Relaxed surfaces of BaCuN (C2/c)

Miller indices refer to the conventional cell with roughly a = 14.3 Å, b = 5.5 Å, c = 9.4 Å, beta = 102.8°. A slab's termination, or an adsorbate's site, needn't be the most stable one. Unless it was free, the lattice is the bulk crystal's, which may come from another functional.

A (001) slab (24 Ba, 24 Cu and 24 N atoms), relaxed in r2SCAN+rVV10:
72
Lattice="5.5418 0 0 0 14.3022 0 0 0 34.2323" pbc="T T F"
Ba 1.432 2.051 7.901
Ba 1.357 6.226 9.011
Ba 4.394 12.949 9.01
N 2.87 3.481 9.359
Cu 4.199 2.189 9.557
N 0.274 10.797 9.672
N 0.125 1.093 9.862
Cu 1.411 9.394 9.904
Cu 4.091 4.564 10.211
Cu 1.57 11.864 10.322
N 2.539 7.992 10.382
Cu 1.44 14.289 10.559
Cu 3.99 6.949 10.754
N 5.318 5.662 11.108
N 2.759 13.065 11.121
Ba 4.047 10.133 11.406
Ba 1.247 3.232 11.462
Ba 4.075 0.631 12.405
Ba 1.141 7.592 12.619
Ba 1.344 12.176 13.516
Ba 4.066 5.021 13.628
N 2.571 2.522 13.835
N 5.306 9.618 13.901
Cu 1.327 1.189 14.229
Cu 4.045 8.325 14.361
N 0.025 14.295 14.723
Cu 1.386 3.572 14.825
Cu 4.149 10.737 14.814
N 2.768 7.128 14.901
Cu 4.252 13.142 15.284
Cu 1.47 5.947 15.422
N 2.984 11.847 15.747
N 0.206 4.629 15.803
Ba 4.238 2.138 15.987
Ba 1.446 9.314 16.042
Ba 1.557 13.795 17.052
Ba 4.328 6.614 17.18
Ba 1.467 3.969 18.246
Ba 4.217 11.096 18.19
N 2.977 1.479 18.429
N 0.213 8.562 18.485
Cu 4.241 0.16 18.81
Cu 1.482 7.268 18.948
N 5.539 13.281 19.331
Cu 4.157 2.536 19.408
Cu 1.378 9.673 19.419
N 2.796 6.114 19.509
Cu 1.274 12.085 19.871
Cu 4.098 4.918 20.003
N 2.535 10.791 20.332
N 5.342 3.585 20.398
Ba 1.295 1.086 20.605
Ba 4.115 8.234 20.716
Ba 3.912 12.818 21.613
Ba 1.304 5.476 21.827
Ba 4.018 2.876 22.77
Ba 1.276 10.277 22.827
N 2.548 0.445 23.124
N 5.529 7.344 23.111
Cu 1.219 13.46 23.478
Cu 4.211 6.12 23.673
Cu 4.341 8.546 23.911
N 5.31 12.417 23.85
Cu 1.32 1.543 24.022
Cu 4.182 11.016 24.328
N 2.896 5.014 24.371
N 3.045 9.613 24.561
Cu 1.428 3.919 24.675
N 0.099 2.626 24.873
Ba 1.624 7.46 25.222
Ba 4.128 14.183 25.222
Ba 4.203 4.056 26.331

A (001) slab (12 Ba, 12 Cu and 12 N atoms), relaxed in r2SCAN+rVV10 with the first 18 atoms held:
36
Lattice="5.5418 0 0 -2.7709 7.1511 0 0 0 33.125" pbc="T T F"
Ba 1.451 3.958 12.508
N 2.996 1.454 12.723
Cu 4.25 0.139 13.157
Cu 4.156 2.532 13.705
N 2.771 6.107 13.705
Cu -1.479 4.925 14.252
N -0.225 3.61 14.687
Ba 1.32 1.105 14.902
Ba 1.213 5.585 16.009
Ba 4.091 2.915 17.116
N 2.546 0.41 17.331
Cu -1.479 6.246 17.765
Cu 1.385 1.488 18.313
N 2.771 5.064 18.313
Cu 1.479 3.881 18.86
N 0.225 2.566 19.295
Ba 4.222 0.061 19.51
Ba -1.213 4.542 20.617
Ba -1.519 4.93 7.879
N 2.507 2.542 8.425
Cu 1.341 1.16 8.649
N -2.604 6.969 9.104
Cu 1.288 3.605 9.187
Cu 1.487 5.993 9.616
N 0.138 4.769 10.041
Ba 4.259 1.993 10.187
Ba -1.217 6.629 11.405
Ba 1.572 1.89 21.588
N 0.193 6.484 22.012
Cu 1.454 5.175 22.49
Cu 4.214 0.463 22.85
N 2.746 4.017 23.149
Cu 4.176 2.863 23.425
N -0.068 1.558 23.666
Ba -1.485 6.23 24.108
Ba 1.39 3.035 25.156

A (11-1) slab (36 Ba, 36 Cu and 36 N atoms), relaxed in r2SCAN+rVV10:
108
Lattice="10.8745 0 0 -5.2475 14.4127 0 0 0 29.7819" pbc="T T F"
Ba 2.164 2.07 8.001
Ba -0.409 9.125 8.108
N 0.307 0.602 8.428
Ba 9.324 2.094 8.788
Ba 2.473 5.922 8.837
Ba 6.652 9.269 8.86
Ba -0.297 13.103 8.914
N -1.992 10.867 9.229
N 0.707 3.959 9.281
N 1.785 8.678 9.438
N 4.407 1.479 9.491
Cu -2.069 6.825 9.638
Cu 4.463 3.307 9.835
Cu 1.805 10.511 9.81
Cu -4.584 13.931 9.759
Cu 6.103 1.469 10.196
Cu -0.499 4.992 10.215
Cu 3.483 8.703 10.156
Cu -3.117 11.992 10.235
N 4.517 5.09 10.3
N 1.778 12.283 10.264
Cu 5.006 6.814 10.62
Cu 2.327 13.979 10.641
Cu 1.068 3.235 10.928
Cu -1.533 10.287 10.919
N 7.807 1.383 11.004
N 5.201 8.662 10.95
Ba 7.101 4.285 11.311
N -1.637 6.034 11.279
Ba 4.457 11.515 11.343
N -4.161 13.038 11.362
Ba 3.042 0.619 11.668
Ba 0.483 7.81 11.694
Ba 10.176 0.751 12.376
Ba 7.561 7.982 12.422
N 1.323 2.608 12.637
Ba 3.488 4.521 12.722
N -1.246 9.814 12.663
Ba 0.853 11.729 12.736
Ba 6.541 1.182 13.501
Ba -0.3 4.668 13.5
Ba 3.928 8.392 13.486
Ba -2.915 11.86 13.524
N 1.861 6.498 13.791
N -0.76 13.694 13.817
N 5.984 4.028 13.895
N 3.333 11.221 13.932
Cu 1.785 2.078 14.315
Cu -0.818 9.277 14.34
Cu 6.028 5.824 14.379
Cu 3.39 13.027 14.403
Cu 3.43 0.364 14.891
N 8.867 0.364 14.891
Cu 7.567 3.973 14.874
Cu 0.806 7.571 14.891
N 6.244 7.571 14.891
Cu 4.92 11.168 14.908
Cu 9.097 2.114 15.379
Cu 2.431 5.865 15.442
Cu 6.459 9.317 15.403
Cu -0.173 13.064 15.466
N 9.154 3.92 15.85
N 6.503 11.113 15.887
N 2.373 1.447 15.965
N -0.248 8.643 15.991
Ba 4.527 3.281 16.258
Ba -2.316 6.749 16.296
Ba 1.912 10.473 16.281
Ba -4.928 13.959 16.281
Ba 0.76 3.413 17.046
N 2.858 5.328 17.119
Ba -1.876 10.62 17.06
N 0.289 12.533 17.144
Ba 4.926 7.16 17.36
Ba 2.311 14.391 17.406
Ba 3.818 0.109 18.114
Ba 1.129 7.332 18.088
N 5.773 2.104 18.42
Ba 8.03 3.626 18.439
N 3.249 9.107 18.503
Ba 5.386 10.856 18.471
N 7.286 6.479 18.832
N 4.68 13.758 18.778
Cu 3.146 4.854 18.863
Cu 0.544 11.907 18.854
Cu 10.16 1.163 19.141
Cu 7.481 8.327 19.162
N -0.166 2.858 19.517
Cu 4.73 3.15 19.547
N -2.904 10.051 19.482
Cu -1.871 6.438 19.626
Cu 2.111 10.149 19.567
Cu -4.49 13.672 19.586
Cu -2.85 11.835 19.947
Cu 6.197 1.211 20.023
Cu -0.193 4.63 19.972
Cu 3.682 8.317 20.144
N -0.173 6.464 20.344
N -2.794 13.662 20.291
N 0.905 11.183 20.501
N 3.604 4.274 20.553
Ba 1.91 2.038 20.868
Ba 5.835 5.872 20.922
Ba -0.861 9.22 20.945
Ba 3.163 13.047 20.994
N 6.553 0.127 21.354
Ba 2.022 6.016 21.674
Ba -0.552 13.072 21.781

A (11-3) slab (24 Ba, 24 Cu and 24 N atoms), relaxed in r2SCAN+rVV10 with the first 33 atoms held:
72
Lattice="7.6691 0 0 -0.2842 17.3909 0 0 0 26.5843" pbc="T T F"
Ba 6.716 2.089 11.923
Ba 3.186 4.133 11.894
Cu 6.303 5.476 11.968
Cu 0.831 6.573 12.008
Cu 3.029 7.67 12.048
Ba 6.831 12.932 11.959
N 0.689 15.269 12.008
Cu 4.524 15.269 12.008
Cu 6.789 16.218 11.955
N 5.11 17.037 11.955
Ba 2.5 0.214 12.056
Ba 6.145 9.013 12.121
Ba 2.615 11.057 12.093
N 3.938 13.5 12.06
Cu 2.259 14.319 12.06
N 7.076 6.64 13.207
N 3.665 8.764 13.377
N 0.254 10.888 13.546
Ba 1.184 8.515 14.632
Cu 2.806 2.26 14.746
N 6.64 2.26 14.746
Cu 5.071 3.21 14.694
N 3.392 4.028 14.693
Ba 4.714 6.472 14.661
Cu 4.3 9.858 14.706
Cu 6.498 10.955 14.746
Ba 4.829 17.315 14.697
N 2.219 0.492 14.799
Cu 0.54 1.31 14.798
Ba 0.498 4.596 14.795
Cu 1.027 12.052 14.786
Ba 0.613 15.439 14.831
Ba 4.143 13.396 14.86
N 4.368 2.001 8.53
N 7.316 17.067 8.722
Ba 4.92 17.127 8.996
Ba 1.019 8.6 9.141
Ba 0.731 15.002 9.182
Ba 0.517 4.456 9.279
Ba 4.554 6.634 9.312
Cu 6.437 10.749 9.347
Cu 1.028 11.733 9.298
Ba 4.268 12.916 9.264
Cu 2.854 2.21 9.444
Cu 5.064 3.366 9.379
N 5.851 8.98 9.418
Cu 4.166 9.794 9.371
N 2.589 10.751 9.405
N 7.01 12.517 9.352
Cu 0.689 1.054 9.502
N 5.821 4.601 10.482
N 1.379 2.453 10.59
N 2.215 6.564 10.742
N 5.107 10.97 16.01
N 6.01 15.12 16.198
N 1.533 12.887 16.304
N 4.725 6.778 17.349
N 1.419 8.477 17.335
Cu 2.263 14.211 17.337
Cu 4.501 15.365 17.298
Cu 6.693 16.525 17.298
N 0.248 4.92 17.417
Cu 0.847 6.701 17.4
Cu 3.115 7.686 17.385
Ba 2.76 10.859 17.432
Ba 6.824 13.045 17.448
Ba 6.696 2.563 17.459
Ba 3.046 4.574 17.494
Cu 6.243 5.742 17.471
Ba 6.29 8.907 17.618
Ba 2.341 0.32 17.702
N 2.965 15.601 18.177
